Relaxed structures from a DFT study of gaseous In(O)H; name: hydridooxoindium

They can include metastable forms and fragments. An ion may have rearranged or come apart. Learned potentials proposed many of the starting structures.

The neutral form of In(O)H (1 H, 1 In and 1 O atoms, singlet), relaxed in ωB97X-D3(BJ):
3
pbc="F F F"
In 0.043 -0.014 -0.026
O -1.448 0.468 0.887
H 1.405 -0.454 -0.86

The cation of In(O)H (1 H, 1 In and 1 O atoms, charge +1, doublet), relaxed in ωB97X-D3(BJ):
3
pbc="F F F"
In 0.078 -0.026 -0.051
O -1.465 0.485 0.998
H 1.387 -0.459 -0.947

The anion of In(O)H (1 H, 1 In and 1 O atoms, charge -1, doublet), relaxed in ωB97X-D3(BJ):
3
pbc="F F F"
In 0.097 0.565 -0.168
O -1.39 0.117 0.954
H 1.293 -0.682 -0.786
